Relaxed surfaces of Ge5TeS9 (P-4)

Miller indices refer to the conventional cell with roughly a = 12.9 Å, c = 9.1 Å. A slab's termination, or an adsorbate's site, needn't be the most stable one. Unless it was free, the lattice is the bulk crystal's, which may come from another functional.

A (110) slab (40 Ge, 72 S and 8 Te atoms), relaxed in r2SCAN with the first 66 atoms held:
120
Lattice="9.115 0 0 0 18.3235 0 0 0 32.4634" pbc="T T F"
Ge 4.487 3.76 11.743
Ge 9.104 12.763 11.733
S 5.691 17.124 11.671
Te 1.246 17.211 11.655
S 1.075 8.098 11.775
S 5.716 8.38 11.842
S 3.424 1.91 12.382
Te 7.869 1.926 12.469
S 8.04 10.968 12.517
Ge 2.258 6.451 12.706
Ge 6.697 15.386 12.675
S 3.399 10.901 12.799
S 1.147 13.547 13.477
Ge 0 0 13.581
S 5.468 4.574 13.575
Ge 4.557 9.162 13.581
S 5.468 13.75 13.587
S 1.147 4.776 13.686
S 3.399 7.423 14.363
Ge 6.697 2.938 14.487
Ge 2.258 11.872 14.456
S 8.04 7.355 14.645
Te 7.869 16.397 14.693
S 3.424 16.413 14.78
S 5.716 9.944 15.32
Ge 9.104 5.56 15.429
S 1.075 10.226 15.388
Ge 4.487 14.564 15.42
Te 1.246 1.112 15.508
S 5.691 1.199 15.492
S 7.87 3.86 16.167
S 3.33 12.813 16.172
Ge 6.857 8.287 16.292
S 7.966 12.794 16.483
Ge 2.418 17.417 16.519
S 3.489 3.613 16.565
S 1.149 6.259 17.214
S 5.785 6.571 17.232
Ge 0.011 11.01 17.183
S 5.626 15.34 17.194
Ge 4.628 1.839 17.341
S 1.245 15.737 17.441
S 7.968 9.266 17.967
S 3.647 0.006 18.155
Ge 2.282 4.581 18.162
S 3.647 9.156 18.169
Ge 6.833 13.743 18.162
S 7.968 18.219 18.358
S 1.245 11.748 18.883
Ge 4.628 7.323 18.983
S 5.785 2.59 19.092
S 1.149 2.902 19.11
S 5.626 12.145 19.13
Ge 0.011 16.476 19.141
S 3.489 5.549 19.759
Ge 2.418 10.068 19.805
S 7.966 14.691 19.841
Ge 6.857 0.875 20.032
S 7.87 5.302 20.157
S 3.33 14.672 20.152
Te 1.246 8.05 20.817
S 5.691 7.963 20.833
Ge 9.104 3.602 20.895
Ge 4.487 12.922 20.904
S 1.075 17.259 20.936
S 5.716 17.541 21.004
S 3.292 12.572 7.447
S 7.874 3.688 7.494
Ge 3.267 7.58 7.52
Ge 8.019 16.751 7.479
S 5.4 6.253 7.699
S 0.962 15.33 7.682
S 6.118 15.604 8.181
S 1.32 6.513 8.272
Ge 8.724 2.057 8.649
Ge 4.079 11.07 8.805
Ge 2.083 13.945 8.913
Ge 6.555 4.938 8.98
S 3.799 18.274 8.974
S 7.704 0.245 9.074
S 8.041 9.097 9.176
S 3.243 9.189 9.301
S 1.572 2.558 9.401
S 5.854 11.754 9.837
Ge 4.79 16.413 9.755
S 5.581 3.136 9.923
Ge 0.081 7.304 9.927
S 1.122 12.156 9.925
S 3.486 14.72 10.479
Ge 2.537 0.829 10.609
S 7.86 5.658 10.657
Ge 6.899 9.994 10.867
S 3.323 5.509 11.005
S 7.866 14.458 11.005
S 3.467 11.041 21.546
S 8.062 1.801 21.671
Ge 2.294 15.667 21.906
S 3.21 1.552 22.035
Ge 6.803 6.296 21.978
S 5.328 4.468 22.64
S 1.074 4.248 22.74
S 5.677 13.515 22.721
Ge 4.69 0.026 22.787
Te 0.274 11.532 22.852
Ge 0.139 8.993 22.958
S 1.065 14.524 23.347
Ge 7.948 15.279 23.353
S 3.59 16.577 23.547
Ge 1.828 2.318 23.627
Ge 3.697 5.02 23.901
Te 6.906 8.37 24.035
Ge 7.139 12.162 23.971
S 7.994 18.218 24.293
S 6.058 0.736 24.5
S 3.327 7.036 24.53
Te 0.792 7.438 24.897
S 0.306 1.157 25.005
S 3.011 3.362 25.244
S 6.312 10.554 25.205
S 7.574 13.943 25.223

A (001) slab (40 Ge, 72 S and 8 Te atoms), relaxed in r2SCAN with the first 65 atoms held:
120
Lattice="12.9566 0 0 0 12.9566 0 0 0 32.3533" pbc="T T F"
Ge 10.239 1.437 11.408
Ge 2.718 11.52 11.408
Ge 0 6.478 11.545
Ge 5.18 3.943 11.569
Ge 7.776 9.014 11.569
S 8.398 0.901 12.581
Te 12.381 2.148 12.58
Te 0.576 10.808 12.58
S 4.558 12.056 12.581
S 3.303 3.451 12.679
S 11.099 5.962 12.678
S 1.858 6.995 12.678
S 9.653 9.505 12.679
S 7.003 4.448 12.752
S 5.953 8.508 12.752
Ge 0 0 13.827
Ge 7.718 2.625 13.816
Ge 2.625 5.238 13.837
Ge 10.332 7.718 13.837
Ge 5.238 10.332 13.816
S 4.448 5.953 14.901
S 8.508 7.003 14.901
S 5.962 1.858 14.975
S 9.505 3.303 14.974
S 3.451 9.653 14.974
S 6.995 11.099 14.975
Te 2.148 0.576 15.073
S 0.901 4.558 15.072
S 12.056 8.398 15.072
Te 10.808 12.381 15.073
Ge 6.478 0 16.108
Ge 9.014 5.18 16.085
Ge 3.943 7.776 16.085
Ge 1.437 2.718 16.245
Ge 11.52 10.239 16.245
S 7.155 4.695 17.225
S 10.892 5.728 17.157
S 2.065 7.228 17.157
S 5.802 8.261 17.225
S 8.292 0.445 17.316
S 12.454 2.199 17.25
S 0.503 10.758 17.25
S 4.664 12.512 17.316
S 3.238 3.23 17.474
S 9.718 9.727 17.474
Ge 11.598 3.959 18.313
Ge 1.359 8.998 18.313
Ge 6.478 6.478 18.384
Ge 3.959 1.359 18.455
Ge 8.998 11.598 18.455
S 9.727 3.238 19.294
S 3.23 9.718 19.294
S 2.199 0.503 19.518
S 0.445 4.664 19.452
S 4.695 5.802 19.543
S 8.261 7.155 19.543
S 12.512 8.292 19.452
S 10.758 12.454 19.518
S 5.728 2.065 19.611
S 7.228 10.892 19.611
Ge 10.239 1.437 20.523
Ge 2.718 11.52 20.523
Ge 5.18 3.943 20.684
Ge 0 6.478 20.66
Ge 7.776 9.014 20.684
Ge 1.236 1.369 7.886
S 12.122 2.459 7.906
S 7.825 5.012 7.915
S 9.803 5.575 7.896
S 3.154 7.382 7.896
S 5.132 7.945 7.915
S 0.835 10.498 7.906
Ge 11.721 11.588 7.886
S 7.472 0.272 8.046
S 5.485 12.685 8.046
S 3.059 2.814 8.139
S 9.898 10.142 8.139
Ge 11.152 4.066 9.132
Ge 1.805 8.891 9.132
Ge 4.288 1.32 9.224
Ge 6.478 6.478 9.193
Ge 8.669 11.637 9.224
S 0.133 4.706 10.168
S 12.824 8.25 10.168
S 2.435 0.505 10.279
S 9.479 3.201 10.318
S 4.713 5.688 10.329
S 8.244 7.268 10.329
S 3.477 9.756 10.318
S 10.522 12.452 10.279
S 5.884 2.126 10.512
S 7.073 10.83 10.512
S 8.383 0.897 21.642
S 4.574 12.06 21.642
S 3.337 3.23 21.687
S 9.62 9.727 21.687
Te 12.299 2.1 21.841
Te 0.658 10.857 21.841
S 6.967 4.475 21.889
S 11.094 6.275 21.919
S 1.863 6.682 21.919
S 5.99 8.482 21.889
Ge 7.669 2.608 22.903
Ge 5.287 10.349 22.903
Ge 2.646 4.805 23.047
Ge 10.311 8.151 23.047
Ge 0 0 23.192
S 5.926 1.791 24.022
S 7.03 11.165 24.022
S 4.129 6.079 24.057
S 8.828 6.877 24.057
S 9.305 3.206 24.288
S 3.652 9.75 24.288
S 1.205 3.683 24.431
Ge 10.427 5.201 24.406
Ge 2.53 7.755 24.406
S 11.752 9.274 24.431
Te 1.851 1.356 24.598
Te 11.106 11.6 24.598
Ge 6.478 0 25.336

A (101) slab (40 Ge, 72 S and 8 Te atoms), relaxed in r2SCAN with the first 48 atoms held:
120
Lattice="12.9566 0 0 0 15.8416 0 0 0 28.7799" pbc="T T F"
S 5.962 11.348 11.614
S 12.512 3.437 11.705
Ge 0 1.259 11.761
Ge 6.478 9.176 11.756
S 7.003 14.746 11.942
S 0.503 6.721 12.088
Ge 7.718 12.642 12.121
Ge 1.359 4.67 12.231
S 8.261 2.455 12.285
Te 2.148 10.243 12.272
S 9.718 5.749 12.498
S 3.303 13.972 12.575
Te 10.808 9.301 12.934
S 4.695 1.348 13.064
Ge 11.52 6.875 13.208
Ge 5.18 15.013 13.201
Te 12.381 12.964 13.406
S 5.802 4.693 13.545
Ge 6.478 2.568 13.623
Ge 0 10.489 13.623
S 0.445 0.47 13.793
S 6.995 8.309 13.752
S 8.398 11.942 14.123
S 2.065 3.888 14.195
S 3.451 7.127 14.585
S 9.727 15.236 14.742
Ge 3.943 4.953 14.757
Ge 10.239 13.056 14.774
Ge 11.598 0.549 15.13
S 10.892 2.661 15.058
Ge 5.238 8.348 15.142
S 12.056 6.045 15.227
S 4.558 10.469 15.159
S 5.728 14.094 15.158
S 7.155 1.777 15.596
Te 0.576 9.449 15.878
S 2.199 12.87 16.133
S 3.238 0.435 16.236
S 8.508 5.002 16.169
Ge 9.014 2.83 16.25
Ge 2.718 10.706 16.427
S 9.653 8.327 16.547
Ge 3.959 14.182 16.51
Ge 10.332 6.199 16.628
S 10.758 12.048 16.712
S 4.448 4.143 16.773
S 12.454 15.562 17.012
S 5.953 7.469 17.061
S 3.324 2.167 7.12
S 7.332 13.939 7.437
S 9.587 0.885 7.491
S 5.511 8.708 7.568
S 9.163 10.666 7.68
Ge 9.231 14.56 7.759
S 12.819 2.434 7.882
Te 0.188 4.823 7.895
Ge 2.294 0.236 8.036
S 4.583 5.359 8.004
S 11.169 13.564 7.953
Ge 8.404 8.505 8.069
Ge 4.751 3.218 8.299
S 3.031 10.98 8.731
Ge 2.482 5.552 8.944
S 2.04 7.702 8.866
Ge 10.937 1.813 9.003
S 10.439 7.189 8.978
Ge 3.998 8.925 8.997
S 4.143 15.031 9.017
Ge 10.468 11.721 9.07
S 6.33 2.11 9.277
S 9.811 3.721 9.303
S 12.266 10.411 9.447
S 0.869 13.53 10.049
Ge 1.301 11.307 10.096
S 7.163 5.572 10.246
Ge 7.854 3.476 10.333
S 1.948 0.97 10.604
Ge 9.127 6.656 10.581
S 8.35 8.831 10.593
Ge 2.699 14.651 10.605
S 11.183 0.394 10.735
S 9.51 12.965 10.774
S 3.119 4.592 10.876
S 4.604 8.207 11.1
S 0.884 2.893 17.367
S 7.243 10.75 17.519
Ge 1.443 0.741 17.578
Ge 7.77 8.597 17.739
S 8.256 14.102 17.707
S 1.862 6.183 17.876
Ge 2.599 4.083 18.082
Ge 8.974 12.026 18.098
S 9.551 1.844 18.164
S 3.326 9.745 18.338
S 4.633 13.513 18.545
S 11.048 5.397 18.572
S 6.017 0.876 18.881
Ge 6.549 14.557 19.07
Ge 0.079 6.236 19.206
Ge 5.326 5.076 19.296
Ge 11.923 12.751 19.292
S 12.667 8.429 19.479
Ge 7.793 2.041 19.555
S 3.748 3.442 19.837
S 7.365 4.184 19.801
Ge 1.595 9.64 19.775
S 7.815 7.888 19.87
S 10.103 11.405 19.888
Te 1.712 0.039 20.021
S 0.886 11.721 20.06
Ge 12.224 0.803 20.744
Ge 6.034 8.994 20.693
S 4.202 7.685 20.753
S 0.605 4.94 20.965
Te 11.784 3.293 21.209
S 7.066 14.015 21.164
Te 9.268 15.03 21.211
S 8.574 1.467 21.574
S 2.767 8.898 21.595
S 6.154 10.803 21.583
